Relaxed structures from a DFT study of gaseous SiF3Cl; name: chlorotrifluorosilane

They can include metastable forms and fragments. An ion may have rearranged or come apart. Learned potentials proposed many of the starting structures.

The cation of SiF3Cl (1 Cl, 3 F and 1 Si atoms, charge +1, doublet), relaxed in ωB97X-D3(BJ):
5
pbc="F F F"
Si -0.19 -0.188 0.071
F -0.255 -1.117 -1.155
F -1.449 0.656 0.337
F 0.582 -0.705 1.302
Cl 1.311 1.354 -0.555

The anion of SiF3Cl (1 Cl, 3 F and 1 Si atoms, charge -1, doublet), relaxed in ωB97X-D3(BJ):
5
pbc="F F F"
Si 0.103 -0.144 -0.263
F -0.129 -1.754 -0.647
F -1.462 0.208 0.03
F 0.737 -0.391 1.218
Cl 0.751 2.08 -0.338
